Relaxed structures: P63mc BeO(10-10) on I4/mcm TlSe(211)

6 cells of BeO(10-10) on 1 of TlSe(211), with [2-42-3] along [1-1-1]; the film is strained by +4.6% and −3.5% in the plane and −0.1% along its normal. The learned potential PET-MAD placed the film on the substrate, for up to three pairs of terminations. DFT then relaxed up to 6 Å on each side of the interface, with the rest of the substrate held and the rest of the film rigid, and the same atoms of each slab alone.

The interface (84 Be, 84 O, 28 Se and 28 Tl atoms), relaxed in r2SCAN+rVV10:
224
Lattice="6.6879 0 0 -1.1316 10.6278 0 0 0 51.2" pbc="T T F"
Tl 5.566 10.328 6.895
Se 3.209 4.632 7.069
Se 3.068 0.027 7.545
Tl 5.74 5.284 7.476
Se 0.251 7.496 7.511
Se -0.044 2.86 8.175
Tl 3.986 2.419 8.305
Tl 3.303 7.878 8.452
Tl 1.727 5.234 10.016
Tl 2.206 0.005 10.111
Se 5.099 10.248 10.252
Se 4.986 5.724 10.714
Se 3.159 2.351 10.911
Se 1.89 8.426 11.409
Tl -0.205 2.763 11.623
Tl -0.771 8.076 11.623
Tl 4.63 0.234 13.225
Tl 4.064 5.548 13.225
Se 1.4 5.193 13.45
Se 1.286 0.662 13.9
Se 4.991 7.906 14.151
Se 4.877 3.375 14.601
Tl 2.212 3.02 14.826
Tl 1.647 8.334 14.826
Tl 0.36 0.492 16.427
Tl -0.206 5.806 16.427
Se 4.384 0.137 16.652
Se 3.138 6.233 17.102
Se 1.286 2.85 17.354
Se 0.041 8.947 17.804
Tl 4.63 3.277 18.029
Tl 4.064 8.591 18.029
Tl 2.778 0.749 19.63
Tl 2.212 6.063 19.63
Se -0.452 5.708 19.855
Se 6.122 1.177 20.305
Se 3.138 8.421 20.557
Se 3.025 3.89 21.007
Tl 0.36 3.535 21.232
Tl -0.206 8.849 21.232
Tl 5.216 1.042 22.849
Tl 4.632 6.274 22.897
Se 2.536 0.725 23.052
Se 1.234 6.687 23.613
Se 6.174 3.368 23.79
Se 4.855 9.437 24.085
Tl 2.165 9.099 24.255
Tl 2.689 3.719 24.375
Tl 0.485 6.617 26.255
Se 4.467 6.206 26.447
Tl 1.173 1.23 26.642
Se 1.415 9.036 26.868
Se 4.397 1.406 27.254
Tl 5.171 3.862 27.334
Se 1.257 4.31 27.334
Tl 4.546 9.215 27.253
O 0.815 1.199 29.643
O 4.904 4.715 29.649
Be 4.559 0.706 29.673
O 2.858 2.969 29.723
Be 1.935 4.191 29.704
O 0.25 6.512 29.687
O 2.312 8.27 29.729
O 4.326 10.053 29.706
Be -0.055 2.404 29.937
Be 4.013 5.961 29.853
Be -0.614 7.717 29.914
Be 1.425 9.49 29.851
Be 2.197 1.646 30.312
Be -0.401 5.186 30.34
Be 1.632 6.952 30.32
Be -0.993 10.512 30.338
O 3.148 0.275 30.351
O 5.19 2.055 30.414
Be 4.198 3.396 30.383
O 0.53 3.813 30.412
O 2.586 5.585 30.36
O 4.624 7.354 30.382
Be 3.655 8.741 30.378
O -0.026 9.134 30.371
O 6.507 0.287 31.965
Be 5.525 1.609 31.993
O 1.851 2.05 31.968
Be 0.897 3.391 31.994
O 3.897 3.837 31.977
Be 2.917 5.154 31.975
O 5.929 5.598 31.962
Be 4.965 6.925 32.005
O 1.286 7.369 31.974
Be 0.332 8.703 32
O 3.334 9.147 31.98
Be 2.369 10.485 31.967
Be 1.166 0.752 32.726
O 4.17 1.165 32.737
Be 3.198 2.519 32.726
O 6.216 2.937 32.742
Be 5.246 4.288 32.733
O 1.567 4.712 32.736
Be 0.597 6.066 32.726
O 3.604 6.48 32.733
Be 2.635 7.838 32.729
O 5.651 8.252 32.733
Be 4.681 9.613 32.73
O 1.007 10.024 32.729
Be 4.508 0.74 34.291
O 0.832 1.172 34.284
Be -0.139 2.511 34.291
O 2.873 2.943 34.284
Be 1.902 4.282 34.291
O 4.914 4.714 34.284
Be 3.942 6.054 34.291
O 0.266 6.486 34.284
Be -0.705 7.825 34.291
O 2.307 8.257 34.284
Be 1.336 9.596 34.291
O 4.348 10.028 34.284
O 3.156 0.286 35.069
Be 2.185 1.626 35.062
O 5.196 2.057 35.069
Be 4.225 3.397 35.062
O 0.549 3.828 35.069
Be -0.422 5.168 35.062
O 2.59 5.599 35.069
Be 1.619 6.939 35.062
O 4.63 7.371 35.069
Be 3.66 8.711 35.062
O -0.017 9.142 35.069
Be -0.988 10.482 35.062
O 6.5 0.286 36.61
Be 5.529 1.625 36.616
O 1.853 2.057 36.61
Be 0.881 3.397 36.616
O 3.893 3.829 36.61
Be 2.922 5.168 36.616
O 5.934 5.6 36.61
Be 4.963 6.939 36.616
O 1.287 7.371 36.61
Be 0.315 8.711 36.616
O 3.328 9.142 36.61
Be 2.356 10.482 36.616
Be 1.164 0.74 37.388
O 4.176 1.171 37.394
Be 3.205 2.511 37.388
O 6.217 2.943 37.394
Be 5.246 4.282 37.388
O 1.569 4.714 37.394
Be 0.599 6.054 37.388
O 3.61 6.485 37.394
Be 2.639 7.825 37.388
O 5.651 8.256 37.394
Be 4.68 9.596 37.388
O 1.004 10.028 37.394
Be 4.508 0.74 38.941
O 0.832 1.172 38.935
Be -0.139 2.511 38.941
O 2.873 2.943 38.935
Be 1.902 4.282 38.941
O 4.914 4.714 38.935
Be 3.942 6.054 38.941
O 0.266 6.486 38.935
Be -0.705 7.825 38.941
O 2.307 8.257 38.935
Be 1.336 9.596 38.941
O 4.348 10.028 38.935
O 3.156 0.286 39.72
Be 2.185 1.626 39.713
O 5.196 2.057 39.72
Be 4.225 3.397 39.713
O 0.549 3.828 39.72
Be -0.422 5.168 39.713
O 2.59 5.599 39.72
Be 1.619 6.939 39.713
O 4.63 7.371 39.72
Be 3.66 8.711 39.713
O -0.017 9.142 39.72
Be -0.988 10.482 39.713
O 6.493 0.284 41.262
Be 5.524 1.64 41.275
O 1.845 2.055 41.262
Be 0.877 3.411 41.275
O 3.886 3.827 41.262
Be 2.918 5.182 41.275
O 5.927 5.598 41.262
Be 4.958 6.954 41.275
O 1.28 7.369 41.262
Be 0.311 8.725 41.275
O 3.32 9.14 41.262
Be 2.352 10.496 41.275
Be 1.169 0.731 41.99
O 4.174 1.178 42.028
Be 3.21 2.502 41.99
O 6.215 2.949 42.028
Be 5.251 4.273 41.99
O 1.567 4.72 42.028
Be 0.604 6.044 41.99
O 3.608 6.492 42.028
Be 2.644 7.816 41.99
O 5.649 8.263 42.028
Be 4.685 9.587 41.99
O 1.002 10.034 42.028
O 0.816 1.164 43.608
O 2.856 2.936 43.608
O 4.897 4.707 43.608
O 0.25 6.478 43.608
O 2.291 8.249 43.608
O 4.331 10.021 43.608
Be 4.507 0.766 43.679
Be -0.141 2.538 43.679
Be 1.9 4.309 43.679
Be 3.941 6.08 43.679
Be -0.706 7.851 43.679
Be 1.334 9.623 43.679
Be 2.268 1.515 44.08
Be 4.309 3.287 44.08
Be -0.338 5.058 44.08
Be 1.702 6.829 44.08
Be 3.743 8.6 44.08
Be -0.904 10.372 44.08
O 3.14 0.312 44.311
O 5.18 2.083 44.311
O 0.533 3.855 44.311
O 2.574 5.626 44.311
O 4.615 7.397 44.311
O -0.033 9.169 44.311

The strained slab of P63mc BeO(10-10) alone (84 Be and 84 O atoms), relaxed in r2SCAN+rVV10:
168
Lattice="6.6879 0 0 -1.1316 10.6278 0 0 0 28" pbc="T T F"
O 0.809 1.204 6.681
O 2.849 2.976 6.681
O 4.89 4.747 6.681
O 0.243 6.518 6.681
O 2.284 8.29 6.681
O 4.324 10.061 6.681
Be 4.586 0.636 6.901
Be -0.061 2.407 6.901
Be 1.98 4.178 6.901
Be 4.021 5.949 6.901
Be -0.627 7.721 6.901
Be 1.414 9.492 6.901
Be 2.177 1.657 7.306
Be 4.218 3.429 7.306
Be -0.429 5.2 7.306
Be 1.611 6.971 7.306
Be 3.652 8.743 7.306
Be -0.995 10.514 7.306
O 3.135 0.282 7.38
O 5.176 2.053 7.38
O 0.529 3.824 7.38
O 2.569 5.596 7.38
O 4.61 7.367 7.38
O -0.037 9.138 7.38
O 6.49 0.298 8.97
Be 5.526 1.623 9.002
O 1.842 2.069 8.97
Be 0.878 3.394 9.002
O 3.883 3.84 8.97
Be 2.919 5.165 9.002
O 5.924 5.612 8.97
Be 4.96 6.937 9.002
O 1.277 7.383 8.97
Be 0.313 8.708 9.002
O 3.317 9.154 8.97
Be 2.353 10.479 9.002
Be 1.15 0.763 9.721
O 4.162 1.175 9.736
Be 3.191 2.534 9.721
O 6.203 2.946 9.735
Be 5.232 4.306 9.721
O 1.556 4.718 9.735
Be 0.585 6.077 9.721
O 3.597 6.489 9.735
Be 2.626 7.848 9.721
O 5.637 8.26 9.736
Be 4.666 9.619 9.721
O 0.99 10.031 9.736
Be 4.5 0.746 11.289
O 0.824 1.178 11.283
Be -0.148 2.517 11.289
O 2.865 2.949 11.283
Be 1.893 4.289 11.289
O 4.905 4.72 11.283
Be 3.934 6.06 11.289
O 0.258 6.492 11.283
Be -0.713 7.831 11.289
O 2.299 8.263 11.283
Be 1.327 9.602 11.289
O 4.34 10.034 11.283
O 3.147 0.292 12.067
Be 2.176 1.632 12.061
O 5.188 2.063 12.067
Be 4.217 3.403 12.061
O 0.541 3.834 12.067
Be -0.43 5.174 12.061
O 2.581 5.606 12.067
Be 1.61 6.946 12.061
O 4.622 7.377 12.067
Be 3.651 8.717 12.061
O -0.025 9.148 12.067
Be -0.996 10.488 12.061
O 6.491 0.292 13.608
Be 5.52 1.632 13.614
O 1.844 2.063 13.608
Be 0.873 3.403 13.614
O 3.885 3.835 13.608
Be 2.914 5.174 13.614
O 5.926 5.606 13.608
Be 4.954 6.946 13.614
O 1.278 7.377 13.608
Be 0.307 8.717 13.614
O 3.319 9.149 13.608
Be 2.348 10.488 13.614
Be 1.156 0.746 14.386
O 4.167 1.177 14.392
Be 3.197 2.517 14.386
O 6.208 2.949 14.392
Be 5.237 4.289 14.386
O 1.561 4.72 14.392
Be 0.59 6.06 14.386
O 3.602 6.491 14.392
Be 2.631 7.831 14.386
O 5.642 8.263 14.392
Be 4.672 9.603 14.386
O 0.995 10.034 14.392
Be 4.5 0.746 15.94
O 0.824 1.178 15.933
Be -0.148 2.517 15.94
O 2.865 2.949 15.933
Be 1.893 4.289 15.94
O 4.905 4.72 15.933
Be 3.934 6.06 15.94
O 0.258 6.492 15.933
Be -0.713 7.831 15.94
O 2.299 8.263 15.933
Be 1.327 9.602 15.94
O 4.34 10.034 15.933
O 3.147 0.292 16.718
Be 2.176 1.632 16.712
O 5.188 2.063 16.718
Be 4.217 3.403 16.712
O 0.541 3.834 16.718
Be -0.43 5.174 16.712
O 2.581 5.606 16.718
Be 1.61 6.946 16.712
O 4.622 7.377 16.718
Be 3.651 8.717 16.712
O -0.025 9.148 16.718
Be -0.996 10.488 16.712
O 6.484 0.29 18.26
Be 5.516 1.646 18.273
O 1.837 2.062 18.26
Be 0.869 3.417 18.273
O 3.878 3.833 18.26
Be 2.909 5.189 18.273
O 5.918 5.604 18.26
Be 4.95 6.96 18.273
O 1.271 7.375 18.26
Be 0.303 8.731 18.273
O 3.312 9.147 18.26
Be 2.344 10.502 18.273
Be 1.161 0.737 18.988
O 4.166 1.184 19.027
Be 3.202 2.508 18.988
O 6.206 2.955 19.027
Be 5.243 4.279 18.988
O 1.559 4.726 19.027
Be 0.595 6.051 18.988
O 3.6 6.498 19.027
Be 2.636 7.822 18.988
O 5.641 8.269 19.027
Be 4.677 9.593 18.988
O 0.993 10.04 19.027
O 0.807 1.17 20.606
O 2.848 2.942 20.606
O 4.889 4.713 20.606
O 0.241 6.484 20.606
O 2.282 8.256 20.606
O 4.323 10.027 20.606
Be 4.498 0.773 20.677
Be -0.149 2.544 20.677
Be 1.892 4.315 20.677
Be 3.932 6.086 20.677
Be -0.715 7.858 20.677
Be 1.326 9.629 20.677
Be 2.26 1.522 21.078
Be 4.301 3.293 21.078
Be -0.347 5.064 21.078
Be 1.694 6.835 21.078
Be 3.735 8.607 21.078
Be -0.912 10.378 21.078
O 3.131 0.318 21.309
O 5.172 2.09 21.309
O 0.525 3.861 21.309
O 2.566 5.632 21.309
O 4.606 7.404 21.309
O -0.041 9.175 21.309
